Relaxed surfaces of CaAl2O4 (P21/c)

Miller indices refer to the conventional cell with roughly a = 8.0 Å, b = 8.6 Å, c = 10.2 Å, beta = 93.1°. A slab's termination, or an adsorbate's site, needn't be the most stable one. Unless it was free, the lattice is the bulk crystal's, which may come from another functional.

A (102) slab (80 Al, 40 Ca and 160 O atoms), relaxed in r2SCAN with the first 64 atoms held:
280
Lattice="8.6037 0 0 0 19.6436 0 0 0 36.6115" pbc="T T F"
Al 7.673 3.644 16.132
Al 3.821 8.775 16.058
Al 5.233 13.466 16.132
Al 0.481 18.597 16.058
Al 0.931 7.86 16.345
Al 3.371 17.682 16.345
Al 4.783 2.729 16.418
Al 8.123 12.551 16.418
O 1.358 6.203 16.697
O 2.943 16.025 16.697
O 3.632 3.97 16.875
O 0.67 13.792 16.875
O 4.169 1.184 16.986
O 0.133 11.006 16.986
O 6.387 2.944 17.082
O 0.562 3.58 17.093
O 6.518 12.766 17.082
O 3.74 13.402 17.093
Ca 1.844 1.593 17.243
Ca 2.458 11.415 17.243
Ca 6.527 6.878 17.302
Ca 6.378 16.7 17.302
O 6.502 9.36 17.538
O 6.404 19.182 17.538
O 3.655 9.022 17.807
O 0.647 18.844 17.807
Al 0.839 5.095 17.957
O 0.572 8.493 17.952
Al 3.462 14.917 17.957
O 3.73 18.314 17.952
Al 4.811 0.034 18.148
Al 8.095 9.856 18.148
Al 3.793 4.695 18.464
Al 0.509 14.517 18.464
O 4.874 6.058 18.659
Al 5.141 9.456 18.654
O 8.032 15.88 18.659
Al 7.764 19.278 18.654
O 7.957 5.529 18.805
O 4.949 15.351 18.805
O 2.2 5.191 19.074
O 2.102 15.013 19.074
Ca 2.225 7.673 19.309
Ca 2.077 17.495 19.309
Ca 6.759 3.136 19.368
Ca 6.146 12.958 19.368
O 8.041 1.149 19.518
O 2.216 1.785 19.53
O 4.864 10.971 19.518
O 2.085 11.607 19.53
O 4.435 3.545 19.626
O 8.471 13.367 19.626
O 4.972 0.759 19.736
O 7.934 10.581 19.736
O 5.66 8.348 19.915
O 7.245 18.17 19.915
Al 3.821 2 20.193
Al 0.481 11.822 20.193
Al 5.233 6.691 20.267
Al 7.673 16.513 20.267
Al 0.931 1.085 20.48
Al 3.371 10.907 20.48
Al 8.123 5.776 20.553
Al 4.783 15.598 20.553
O 4.632 9.132 8.095
O 8.274 18.954 8.095
Al 5.123 7.494 8.178
Al 7.782 17.316 8.178
O 0.47 7.916 8.288
O 3.832 17.738 8.288
O 6.502 6.66 8.607
O 6.404 16.481 8.607
O 0.258 4.928 8.836
Al 8.222 6.528 8.827
O 4.044 14.749 8.836
Al 4.683 16.35 8.827
O 3.743 6.95 9.063
O 0.559 16.772 9.063
O 6.383 3.273 9.245
Ca 2.531 4.98 9.161
O 6.523 13.095 9.245
Ca 1.771 14.802 9.161
Ca 7.02 0.955 9.294
Ca 5.886 10.777 9.294
Al 3.559 8.692 9.564
Al 0.743 18.513 9.564
O 3.456 3.089 9.723
O 0.846 12.911 9.723
Al 7.994 3.696 9.815
Al 0.458 8.682 9.842
Al 4.912 13.518 9.815
Al 3.844 18.504 9.842
O 0.195 2.165 9.868
O 4.107 11.987 9.868
O 2.075 9.199 10.308
O 7.851 9.814 10.345
O 2.227 19.021 10.308
O 5.054 19.636 10.345
Al 5.044 3.32 10.361
Al 7.862 13.142 10.361
O 8.427 7.118 10.661
O 4.9 9.014 10.673
O 4.478 16.939 10.661
O 8.005 18.836 10.673
Ca 2.06 1.75 10.93
Ca 2.241 11.572 10.93
Ca 5.984 6.774 11.131
Ca 6.922 16.595 11.131
O 2.097 5.526 11.312
O 2.205 15.348 11.312
O 7.862 4.553 11.403
O 4.863 4.828 11.357
O 5.044 14.375 11.403
O 8.043 14.649 11.357
O 5.648 2.265 11.668
Al 0.439 5.794 11.742
O 7.257 12.087 11.668
Al 3.862 15.616 11.742
Al 5.263 0.606 11.982
Al 7.642 10.428 11.982
Al 3.343 4.762 12.266
Al 0.958 14.584 12.266
Al 4.751 9.432 12.374
Al 8.154 19.254 12.374
O 2.824 3.153 12.674
O 1.478 12.975 12.674
O 0.735 0.825 12.795
O 3.567 10.647 12.795
O 3.775 0.495 12.945
O 0.527 10.317 12.945
O 4.074 7.93 12.966
O 6.372 9.71 12.962
O 0.228 17.752 12.966
O 6.534 19.532 12.962
Ca 6.407 3.826 13.118
Ca 6.498 13.648 13.118
Ca 1.853 8.447 13.174
Ca 2.449 18.269 13.174
O 0.536 6.318 13.432
O 6.338 6.365 13.395
O 3.766 16.14 13.432
O 6.568 16.187 13.395
Al 3.458 2.003 13.822
Al 0.844 11.825 13.822
O 3.684 5.403 13.883
O 0.618 15.225 13.883
Al 4.748 6.764 14.079
Al 8.157 16.586 14.079
Al 0.53 1.619 14.343
Al 3.772 11.441 14.343
O 8.091 3.018 14.523
Al 7.725 6.491 14.468
O 4.815 12.84 14.523
Al 5.181 16.313 14.468
O 4.951 2.451 14.673
O 7.954 12.273 14.673
O 2.124 2.065 14.987
O 2.178 11.887 14.987
Ca 6.117 0.136 15.241
Ca 2.058 4.549 15.191
Ca 6.789 9.957 15.241
Ca 2.244 14.37 15.191
O 8.02 7.949 15.416
O 2.208 8.583 15.408
O 4.885 17.771 15.416
O 2.094 18.404 15.408
O 8.441 0.485 15.495
O 4.464 10.307 15.495
O 7.296 5.309 15.712
O 4.939 7.488 15.658
O 5.609 15.131 15.712
O 7.967 17.309 15.658
O 2.994 9.242 20.9
O 1.308 19.064 20.9
O 0.637 7.063 20.954
O 3.665 16.885 20.954
O 0.162 4.244 21.117
O 4.139 14.066 21.117
O 6.51 5.968 21.204
O 3.718 6.602 21.195
O 6.396 15.79 21.204
O 0.583 16.424 21.195
Ca 6.546 0.181 21.421
Ca 2.487 4.594 21.37
Ca 6.359 10.003 21.421
Ca 1.815 14.416 21.37
O 6.48 2.664 21.624
O 6.425 12.486 21.624
O 3.652 2.278 21.938
O 0.649 12.1 21.938
O 0.513 1.711 22.089
Al 3.423 8.06 22.143
O 3.789 11.533 22.089
Al 0.879 17.882 22.143
Al 8.074 3.11 22.268
Al 4.832 12.932 22.268
Al 0.446 7.787 22.532
Al 3.855 17.609 22.532
O 7.986 9.148 22.729
O 4.919 18.97 22.729
Al 5.145 2.726 22.79
Al 7.76 12.548 22.79
O 2.036 8.186 23.217
O 4.838 8.233 23.179
O 2.266 18.008 23.217
O 8.068 18.055 23.179
Ca 6.155 6.104 23.437
Ca 6.751 15.925 23.437
Ca 2.197 0.904 23.494
Ca 2.105 10.725 23.494
O 2.07 4.841 23.649
O 8.376 6.621 23.646
O 2.232 14.662 23.649
O 4.53 16.443 23.646
O 4.829 4.234 23.666
O 8.077 14.056 23.666
O 7.869 3.904 23.816
O 5.036 13.726 23.816
O 5.78 1.576 23.937
O 7.126 11.398 23.937
Al 0.45 5.119 24.237
Al 3.852 14.941 24.237
Al 7.645 9.789 24.345
Al 5.26 19.61 24.345
Al 3.34 4.123 24.629
Al 0.962 13.945 24.629
O 2.955 2.464 24.944
Al 4.741 8.757 24.87
O 1.347 12.286 24.944
Al 8.164 18.579 24.87
O 0.742 0.176 25.208
O 3.56 9.998 25.208
O 6.399 9.025 25.3
O 0.561 9.723 25.255
O 6.507 18.847 25.3
O 3.741 19.545 25.255
Ca 1.682 7.777 25.481
Ca 2.62 17.599 25.481
Ca 6.543 2.979 25.681
Ca 6.362 12.801 25.681
O 0.598 5.537 25.939
O 3.703 15.359 25.939
O 4.125 7.433 25.95
O 0.176 17.255 25.95
Al 3.56 1.409 26.251
O 3.549 4.737 26.267
O 6.376 5.352 26.304
Al 0.742 11.231 26.251
O 0.753 14.559 26.267
O 6.529 15.174 26.304
O 8.409 2.564 26.744
O 4.497 12.386 26.744
Al 0.61 1.033 26.797
Al 4.76 5.869 26.77
Al 3.692 10.855 26.797
Al 8.146 15.691 26.77
O 5.147 1.64 26.889
O 7.758 11.462 26.889
Al 7.861 5.859 27.047
Al 5.045 15.681 27.047
Ca 1.584 3.774 27.318
Ca 2.718 13.596 27.318
O 2.221 1.457 27.367
O 2.081 11.278 27.367
O 8.044 7.601 27.548
Ca 6.833 9.571 27.451
O 4.861 17.423 27.548
Ca 6.073 19.393 27.451
Al 3.92 8.023 27.784
O 4.56 9.623 27.775
Al 0.381 17.845 27.784
O 8.346 19.445 27.775
O 2.2 7.892 28.004
O 2.102 17.713 28.004
O 4.771 6.635 28.324
O 8.134 16.457 28.324
Al 0.822 7.057 28.434
Al 3.48 16.879 28.434
O 0.33 5.419 28.516
O 3.972 15.241 28.516

A (10-4) slab (80 Al, 40 Ca and 160 O atoms), relaxed in r2SCAN with the first 112 atoms held:
280
Lattice="8.6037 0 0 0 32.5092 0 0 0 27.565" pbc="T T F"
O 8.041 0.524 11.428
O 6.502 8.774 11.438
O 4.864 16.779 11.428
O 6.404 25.028 11.438
O 3.655 9.198 11.523
O 0.647 25.452 11.523
O 4.972 0.942 11.585
Ca 2.225 11.216 11.581
O 6.518 13.759 11.633
O 7.934 17.197 11.585
Ca 2.077 27.47 11.581
O 6.387 30.013 11.633
Al 5.233 12.582 11.712
Al 7.673 28.836 11.712
O 0.572 9.651 11.833
O 3.73 25.905 11.833
O 1.358 2.639 11.893
Al 0.839 4.317 11.924
Al 3.793 4.962 11.902
O 2.943 18.893 11.893
Al 3.462 20.571 11.924
Al 0.509 21.216 11.902
O 4.435 6.592 12.029
O 8.471 22.846 12.029
Al 8.123 13.392 12.225
Al 4.783 29.646 12.225
Ca 6.759 6.659 12.507
Ca 6.146 22.914 12.507
Ca 2.458 14.756 12.559
Ca 1.844 31.01 12.559
Al 3.821 8.023 12.841
Al 0.481 24.277 12.841
O 0.133 14.823 13.038
O 4.169 31.078 13.038
Al 7.764 0.843 13.143
Al 5.141 17.098 13.143
Al 4.811 0.198 13.165
O 7.245 2.521 13.173
O 4.874 11.764 13.234
Al 8.095 16.453 13.165
O 5.66 18.776 13.173
O 8.032 28.018 13.234
O 2.216 7.656 13.434
Al 0.931 8.833 13.354
O 2.085 23.91 13.434
Al 3.371 25.088 13.354
O 3.632 4.217 13.482
Ca 6.527 10.199 13.485
O 7.957 12.217 13.544
O 0.67 20.472 13.482
Ca 6.378 26.453 13.485
O 4.949 28.472 13.544
O 0.562 4.636 13.639
O 2.2 12.641 13.628
O 3.74 20.891 13.639
O 2.102 28.895 13.628
O 6.404 0.053 13.937
O 8.041 8.058 13.926
O 6.502 16.308 13.937
O 4.864 24.312 13.926
O 0.647 0.477 14.021
O 3.655 16.731 14.021
Ca 2.077 2.495 14.08
O 6.387 5.038 14.131
O 4.972 8.476 14.083
Ca 2.225 18.75 14.08
O 6.518 21.293 14.131
O 7.934 24.731 14.083
Al 7.673 3.861 14.211
Al 5.233 20.115 14.211
O 3.73 0.93 14.331
O 0.572 17.185 14.331
O 1.358 10.172 14.392
Al 0.839 11.85 14.422
Al 3.793 12.495 14.4
O 2.943 26.427 14.392
Al 3.462 28.105 14.422
Al 0.509 28.75 14.4
O 4.435 14.125 14.527
O 8.471 30.38 14.527
Al 4.783 4.671 14.724
Al 8.123 20.926 14.724
Ca 6.759 14.193 15.006
Ca 6.146 30.447 15.006
Ca 1.844 6.035 15.058
Ca 2.458 22.289 15.058
Al 3.821 15.557 15.34
Al 0.481 31.811 15.34
O 4.169 6.102 15.537
O 0.133 22.357 15.537
Al 7.764 8.377 15.641
Al 5.141 24.632 15.641
O 8.032 3.043 15.732
Al 4.811 7.732 15.663
O 7.245 10.055 15.672
O 4.874 19.297 15.732
Al 8.095 23.987 15.663
O 5.66 26.31 15.672
Al 3.371 0.112 15.853
O 2.216 15.19 15.932
Al 0.931 16.367 15.853
O 2.085 31.444 15.932
Ca 6.378 1.478 15.984
O 4.949 3.496 16.042
O 3.632 11.751 15.98
Ca 6.527 17.732 15.984
O 7.957 19.751 16.042
O 0.67 28.006 15.98
O 2.102 3.92 16.127
O 0.562 12.17 16.137
O 2.2 20.174 16.127
O 3.74 28.424 16.137
O 2.05 10.314 7.167
O 4.414 3.864 7.945
O 6.173 16.951 8.078
Ca 5.82 7.774 8.177
Al 3.355 10.694 8.297
O 4.305 12.192 8.308
Al 7.396 18.09 8.296
O 4.088 22.359 8.296
Al 0.812 10.716 8.385
O 8.471 12.239 8.426
O 0.528 21.279 8.421
Ca 6.28 27.258 8.448
O 7.954 28.775 8.358
Ca 1.665 32.15 8.447
Al 4.524 16.69 8.452
O 4.935 28.897 8.521
Al 4.868 2.372 8.582
O 6.654 19.564 8.635
O 2.073 24.496 8.592
O 8.05 31.935 8.618
O 0.966 5.408 8.719
Ca 6.417 11.468 8.659
O 2.067 13.977 8.674
O 2.105 30.049 8.679
O 6.609 5.761 8.834
O 4.085 6.609 8.781
Al 3.727 23.982 8.78
O 4.777 9.601 8.868
O 4.56 15.056 8.865
Al 1.195 25.922 8.851
O 3.526 1.428 9.017
Al 4.974 5.161 9.025
O 8.043 9.628 8.981
O 0.335 17.848 8.989
O 4.724 25.455 8.979
O 8.141 25.477 9.035
Ca 2.116 3.661 9.073
Ca 6.551 30.353 9.139
O 6.384 1.895 9.17
Al 3.619 13.586 9.175
O 3.548 17.898 9.184
Al 7.64 20.88 9.164
Al 0.816 28.984 9.214
Ca 1.895 19.844 9.27
O 1.706 27.43 9.342
O 0.657 1.732 9.374
Al 0.59 13.567 9.378
Al 3.706 29.733 9.369
Al 7.723 0.84 9.467
O 6.767 22.344 9.517
O 4.432 31.377 9.495
Al 8.154 5.707 9.643
O 2.135 10.715 9.566
O 8.343 15.121 9.645
Ca 0.397 23.206 9.555
Al 5.056 22.07 9.713
Ca 2.221 7.082 9.844
Al 3.941 0.268 10.347
Ca 6.281 15.4 10.294
Al 0.451 16.589 10.276
O 8.505 7.233 10.492
O 4.709 4.225 10.558
Al 8.103 8.937 10.63
O 4.314 23.483 10.574
Al 5.102 9.622 10.666
Al 4.826 25.168 10.712
Al 7.738 25.88 10.719
O 5.8 11.221 10.794
O 8.148 20.311 10.785
O 7.067 27.461 10.777
O 2.27 0.003 10.929
Al 3.311 17.488 10.912
Al 1.067 1.237 11.012
O 3.805 13.306 10.978
O 1.997 16.383 11.045
O 4.919 20.826 10.97
O 0.566 29.392 10.981
O 7.935 4.62 11.067
O 0.705 12.943 11.052
Ca 6.427 18.993 11.128
O 2.087 21.315 11.106
O 3.546 29.205 11.07
O 2.2 5.099 11.168
Ca 6.327 2.9 11.27
Ca 2.026 26.048 16.295
Ca 2.125 9.956 16.437
O 6.502 23.849 16.397
O 6.389 7.633 16.459
O 6.299 12.566 16.52
O 5.007 16.005 16.513
O 3.633 24.328 16.498
O 7.848 32.253 16.495
O 0.617 8.123 16.595
O 8.107 15.643 16.587
Al 5.369 27.711 16.553
O 6.572 28.945 16.636
O 4.868 32.066 16.584
Al 7.612 11.46 16.653
O 2.765 1.488 16.788
Al 3.436 3.068 16.846
O 3.845 8.636 16.779
O 1.498 17.728 16.771
Al 0.524 3.781 16.853
Al 0.8 19.326 16.899
Al 3.801 20.011 16.935
O 0.013 5.466 16.99
O 0.407 24.723 17.007
O 4.203 21.716 17.074
Al 8.243 28.68 17.218
Al 4.754 12.358 17.289
Ca 1.98 13.549 17.271
Ca 6.523 21.866 17.721
Al 0.754 6.879 17.852
O 4.042 13.827 17.92
Al 3.853 23.241 17.923
Ca 4.697 5.742 18.01
O 2.464 6.605 18.05
O 6.437 18.234 17.999
Al 3.422 28.109 18.098
O 0.13 30.081 18.07
O 6.008 1.518 18.223
Al 4.892 15.381 18.187
O 4.959 27.217 18.192
Al 8.007 31.724 18.196
Ca 6.201 9.1 18.299
Al 3.339 8.069 18.402
O 7.851 11.05 18.381
Al 7.921 15.363 18.39
O 2.082 27.053 18.395
Ca 2.249 31.105 18.426
Al 5.118 32.473 18.352
O 3.839 3.471 18.529
Al 0.672 23.788 18.54
Ca 6.418 25.288 18.492
O 7.828 27.521 18.548
O 0.421 3.495 18.586
O 4.638 11.099 18.576
O 3.741 19.321 18.584
Al 5.497 3.027 18.714
O 0.258 13.893 18.7
O 0.475 19.347 18.697
O 2.307 23.188 18.731
Al 8.028 4.968 18.784
O 8.387 22.339 18.783
O 5.268 23.54 18.846
O 2.353 9.384 18.931
O 6.369 14.972 18.891
Ca 2.115 17.48 18.906
O 3.748 29.523 18.947
O 6.407 31.409 18.886
O 0.633 0.052 19.044
O 6.374 4.453 18.972
Al 0.567 26.577 18.983
Ca 1.978 1.691 19.117
O 4.83 7.669 19.144
Al 0.223 12.258 19.112
O 4.169 16.709 19.139
Ca 5.967 29.307 19.118
O 3.652 0.173 19.206
Al 5.113 18.232 19.18
O 8.386 6.592 19.267
Al 3.096 10.859 19.268
O 0.003 16.756 19.257
Al 7.657 18.255 19.268
Ca 1.519 21.175 19.388
O 1.872 11.998 19.486
O 0.113 25.084 19.62
O 6.352 18.634 20.398

A (032) slab (80 Al, 40 Ca and 160 O atoms), relaxed in r2SCAN with the first 86 atoms held:
280
Lattice="7.9373 0 0 2.6785 35.1937 0 0 0 27.1186" pbc="T T F"
O 10.043 32.058 11.573
O 1.669 6.234 11.745
O 4.754 32.695 11.719
O 3.455 23.899 11.83
O 4.114 7.52 11.937
O 2.012 9.242 11.936
O 2.887 15.003 11.859
O 3.351 26.791 11.851
O 3.902 29.81 11.912
O 2.522 3.509 11.972
O 2.116 12.251 12.014
O 2.025 17.712 11.989
O 3.334 20.937 11.981
O 8.957 22.453 12.025
O 0.686 0.179 12.103
O 8.144 25.575 12.513
O 7.811 3.301 12.591
O 5.497 4.817 12.636
O 6.805 8.042 12.628
O 6.715 13.502 12.602
O 6.308 22.244 12.645
O 6.818 16.512 12.68
O 4.716 18.233 12.68
O 7.607 31.137 12.705
O 5.375 1.855 12.787
O 5.943 10.751 12.758
O 8.157 34.157 12.766
O 7.161 19.519 12.872
O 6.754 28.252 12.898
O 9.403 28.889 13.044
Al 1.461 3.272 13.344
Al 6.196 3.321 13.284
Ca 7.832 6.07 13.306
Ca 8.489 14.92 13.277
Al 3.118 17.951 13.329
O 5.454 25.892 13.319
Ca 4.821 15.196 13.389
Al 6.318 18.052 13.377
Al 7.052 26.592 13.417
Al 3.08 29.469 13.423
Al 7.816 29.546 13.412
Al 3.851 26.581 13.528
Ca 6.161 32.865 13.519
Ca 3.562 6.021 13.6
Al 5.872 12.306 13.591
Al 1.907 9.341 13.707
Al 6.643 9.418 13.696
Al 2.671 12.294 13.702
Al 3.405 20.835 13.741
Ca 4.902 23.691 13.73
Al 0.848 0.372 13.835
Al 5.584 0.421 13.775
O 4.269 12.995 13.799
Al 6.605 20.936 13.79
Ca 9.171 23.967 13.841
Ca 9.828 32.817 13.812
O 8.257 9.998 14.075
O 2.969 10.635 14.22
O 2.562 19.368 14.246
O 1.669 1.839 14.332
O 1.566 4.73 14.352
O 2.116 7.75 14.414
O 5.007 20.654 14.438
O 2.905 22.375 14.438
O 3.78 28.136 14.36
O 7.171 0.392 14.527
O 3.415 16.642 14.474
O 3.008 25.385 14.516
O 2.918 30.845 14.491
O 4.226 34.07 14.482
O 1.579 13.312 14.605
O 6.358 3.514 15.015
O 4.522 0.184 15.146
O 8.704 16.434 15.093
O 6.389 17.95 15.138
O 7.698 21.175 15.13
O 7.607 26.636 15.104
O 5.821 9.077 15.207
O 7.711 29.645 15.182
O 5.609 31.367 15.182
O 6.372 12.096 15.268
O 6.268 14.988 15.288
O 6.836 23.884 15.26
O 4.969 6.192 15.4
O 8.054 32.653 15.374
O 7.617 6.829 15.546
O 6.028 26.706 7.399
O 8.555 12.458 7.569
O 8.271 25.332 7.562
O 8.994 34.231 7.598
O 7.937 22.464 7.795
O 5.1 2.007 7.858
O 6.372 7.843 7.927
O 6.2 13.849 7.926
O 6.706 19.613 7.862
O 9.08 31.251 7.871
Ca 7.359 32.665 7.875
O 6.104 4.913 7.98
O 6.038 10.832 7.968
Ca 6.401 24.109 7.959
Al 7.684 26.858 7.979
O 7.044 16.656 8.134
O 6.425 34.733 8.062
Al 5.373 0.339 8.208
Al 6.873 12.287 8.213
O 5.278 22.049 8.216
O 6.498 30.368 8.166
Ca 9.519 23.864 8.338
O 8.647 28.243 8.278
Al 6.124 3.248 8.44
Ca 4.66 6.561 8.431
Ca 5.082 15.574 8.414
Al 6.921 21.222 8.399
Ca 2.529 32.879 8.373
O 7.71 2.427 8.492
Ca 8.207 14.809 8.461
Al 8.223 29.918 8.526
Al 1.885 12.25 8.642
Ca 7.719 6.269 8.659
Al 7.375 18.266 8.66
Al 1.298 3.025 8.76
Al 6.399 9.361 8.75
Al 3.904 21.341 8.849
Al 4.988 29.984 8.804
Al 5.231 26.785 8.89
Al 2.595 0.149 9.128
Al 2.766 18.379 9.11
O 9.079 18.748 9.056
O 3.875 19.662 9.194
O 2.418 1.879 9.263
O 1.376 4.62 9.335
O 2.571 10.805 9.261
O 4.578 28.383 9.276
Al 1.693 9.351 9.375
O 2.403 13.697 9.373
O 4.273 25.457 9.417
O 3.972 31.195 9.429
O 2.439 7.827 9.484
O 3.173 16.766 9.454
O 3.829 34.45 9.509
O 7.989 9.553 9.594
O 2.709 22.275 9.601
O 6.852 26.697 9.925
O 7.353 12.542 10.006
O 5.693 0.389 10.059
O 3.883 5.187 10.204
O 5.394 9.114 10.203
O 7.11 21.072 10.228
O 9.529 25.551 10.178
O 5.921 3.345 10.264
O 7.159 23.919 10.278
O 8.418 29.94 10.306
O 7.669 32.756 10.266
O 6.828 18.141 10.397
O 6.348 6.375 10.471
O 5.841 15.204 10.504
O 8.535 15.748 10.602
Ca 9.594 28.081 10.657
Ca 7.394 1.63 10.81
Al 2.303 4.853 10.825
Al 3.226 25.332 10.816
Al 7.866 25.418 10.755
Ca 4.072 2.139 10.883
Al 5.473 4.916 10.876
O 4.59 12.752 10.893
Al 6.162 13.514 10.868
Al 2.214 16.307 10.915
Al 6.971 16.472 10.923
O 5.952 35.039 10.912
Al 3.005 13.468 11.02
Al 7.639 34.316 11.01
Ca 5.356 19.743 11.094
Ca 4.085 10.591 11.218
Al 7.356 22.494 11.246
Al 3.688 31.409 11.169
Al 8.423 31.455 11.162
Al 4.331 34.271 11.184
Al 2.539 7.666 11.266
Al 5.72 7.798 11.296
Ca 8.702 19.583 11.253
Al 2.64 22.425 11.365
Ca 5.254 28.096 11.403
Ca 8.1 10.991 11.515
Ca 9.561 27.896 15.604
Ca 4.469 10.791 15.716
Al 7.083 16.462 15.753
Al 4.003 31.089 15.823
Al 5.392 4.615 15.934
Al 6.035 7.478 15.949
Al 2.367 16.393 15.872
Ca 8.959 19.304 15.866
Ca 5.638 28.296 15.9
Al 7.184 31.221 15.852
Al 1.3 7.432 15.956
Ca 4.367 19.144 16.025
Al 2.084 4.571 16.108
Al 6.718 25.419 16.099
Ca 2.973 1.554 16.236
O 3.771 3.848 16.206
Al 2.752 22.415 16.195
Al 7.509 22.579 16.204
O 5.133 26.135 16.226
Al 4.25 33.971 16.243
Ca 7.587 2.064 16.308
Al 6.497 13.555 16.303
Al 3.561 25.373 16.251
Al 7.42 34.034 16.294
Al 1.857 13.469 16.364
Ca 8.066 10.806 16.462
O 9.125 23.139 16.516
O 3.882 23.683 16.615
O 3.375 32.512 16.647
O 2.895 20.746 16.722
O 1.305 8.947 16.813
O 2.564 14.968 16.841
O 1.123 0.348 16.854
O 2.054 6.131 16.853
O 8.131 13.336 16.941
O 2.613 17.815 16.891
O 4.329 29.772 16.916
O 5.84 33.7 16.915
O 1.352 3.304 17.06
O 2.37 26.345 17.112
O 2.871 12.19 17.194
O 7.014 16.612 17.517
O 9.671 29.334 17.524
O 5.894 4.437 17.609
O 7.284 31.06 17.635
O 5.751 7.692 17.69
O 5.45 13.43 17.702
O 6.55 22.121 17.664
O 7.32 25.19 17.746
Al 8.03 29.536 17.743
O 5.145 10.504 17.843
O 8.347 34.267 17.783
O 4.626 1.815 17.856
O 5.848 19.225 17.924
O 7.152 28.082 17.858
Al 4.449 3.544 17.99
Al 6.957 20.508 18.009
O 8.581 20.139 18.063
Al 4.492 12.102 18.229
Al 4.735 8.903 18.315
Al 5.819 17.546 18.269
Al 5.747 0.668 18.358
Al 3.324 29.526 18.368
Al 2.348 20.621 18.458
Al 7.838 26.637 18.476
Ca 9.941 32.618 18.46
O 7.271 1.267 18.626
Al 1.5 8.969 18.593
Al 0.921 0.446 18.679
Ca 7.194 6.008 18.745
Al 2.802 17.665 18.72
Ca 4.641 23.313 18.704
Ca 9.454 24.078 18.657
Ca 5.063 32.326 18.687
O 1.076 10.644 18.841
Ca 8.141 15.023 18.781
Al 1.672 3.355 18.911
O 4.445 16.837 18.902
Al 2.85 26.6 18.906
O 3.225 8.519 18.953
O 2.679 22.231 18.984
O 3.298 4.154 19.057
Al 2.039 12.029 19.14
O 3.619 33.974 19.139
Ca 2.364 6.222 19.244
O 0.643 7.636 19.248
Ca 3.322 14.778 19.16
O 3.523 25.038 19.193
O 3.685 28.055 19.15
O 3.351 31.044 19.192
O 1.945 1.686 19.261
O 1.786 16.423 19.323
O 3.017 19.274 19.257
O 0.729 4.656 19.52
O 1.452 13.555 19.557
O 9.105 26.429 19.55
O 3.695 12.181 19.719

A (10-1) slab (32 Al, 16 Ca and 64 O atoms), relaxed in r2SCAN with the first 40 atoms held:
112
Lattice="8.6037 0 0 0 12.4237 0 0 0 27.9314" pbc="T T F"
Al 0.509 4.53 11.63
O 8.041 9.74 11.844
Ca 2.225 1.25 11.879
O 4.169 7.209 11.948
Al 0.931 10.703 11.855
O 4.972 9.979 12.221
O 0.67 2.984 12.441
O 8.471 5.754 12.715
Al 5.233 2.26 12.808
O 3.74 3.223 12.819
Ca 6.527 11.713 12.783
Al 4.811 8.432 13.032
Ca 6.146 5.519 13.137
Al 7.764 8.96 13.404
O 4.874 0.689 13.527
O 6.518 3.246 13.454
O 1.358 11.145 13.491
O 6.404 7.85 13.561
Al 8.123 2.596 13.705
O 0.647 8.137 13.883
O 7.957 0.864 14.048
Al 0.481 6.405 14.226
O 2.2 1.151 14.371
O 3.73 8.312 14.404
O 7.245 10.28 14.441
Al 0.839 0.041 14.527
O 2.085 5.755 14.477
Ca 2.458 3.482 14.795
Al 3.793 0.569 14.899
O 4.864 5.778 15.113
Al 3.371 6.742 15.124
Ca 2.077 9.712 15.148
O 0.133 3.247 15.217
O 7.934 6.017 15.49
O 3.632 11.446 15.71
O 4.435 1.793 15.984
Ca 6.378 7.752 16.052
Al 7.673 10.722 16.077
O 0.562 11.685 16.088
Al 8.095 4.471 16.301
O 2.083 9.328 7.792
O 1.784 3.295 7.984
O 7.469 8.661 7.957
O 7.636 5.51 8.301
O 4.345 1.176 8.51
Al 0.448 9.201 8.451
Ca 2.513 11.561 8.632
Ca 1.299 5.408 8.744
Al 2.927 2.151 8.751
Al 7.501 7.117 8.835
Al 3.267 8.574 8.755
O 7.644 1.578 8.959
Al 0.51 2.505 8.984
O 0.194 10.876 8.987
O 1.547 1.034 9.088
O 3.504 6.95 9.177
O 4.273 9.807 9.414
Ca 6.453 3.627 9.476
O 0.597 7.659 9.493
Al 8.136 12.413 9.713
Ca 6.584 9.676 9.918
Al 5.117 0.664 10.045
O 0.021 3.86 10.07
O 6.266 7.383 10.057
O 6.443 11.913 10.185
O 3.046 2.81 10.326
Al 4.759 6.626 10.405
O 3.698 12.16 10.732
O 4.982 4.917 10.796
Al 3.824 10.453 11.029
O 5.637 1.951 11.121
O 2.083 5.24 11.178
O 2.228 9.745 11.159
Al 3.47 4.129 11.32
O 0.423 12.29 11.265
Ca 1.741 7.482 11.616
Ca 6.863 1.52 16.315
Al 5.133 4.873 16.611
O 8.18 9.135 16.667
O 6.521 3.761 16.753
O 2.967 7.05 16.81
O 6.375 11.68 16.772
Al 4.78 10.972 16.903
O 3.622 4.084 17.135
O 4.905 9.265 17.199
Al 3.845 2.375 17.526
O 5.558 6.191 17.605
O 2.161 9.512 17.746
O 2.338 1.618 17.875
O 8.583 5.142 17.861
Al 3.486 8.337 17.887
Ca 2.02 11.749 18.013
Al 0.468 9.012 18.219
O 8.006 1.342 18.438
Ca 2.151 5.375 18.455
O 4.331 11.618 18.517
O 5.1 2.051 18.754
O 7.056 7.967 18.843
Al 8.094 6.497 18.947
O 8.41 10.549 18.944
O 0.959 7.423 18.973
Al 1.102 1.884 19.096
Al 5.337 0.427 19.177
Ca 7.304 3.593 19.188
Al 5.677 6.85 19.18
Ca 6.091 9.864 19.299
O 4.259 7.826 19.421
Al 8.156 12.224 19.481
O 0.967 3.491 19.631
O 6.82 5.706 19.948
O 1.135 0.34 19.974
O 6.521 12.097 20.14
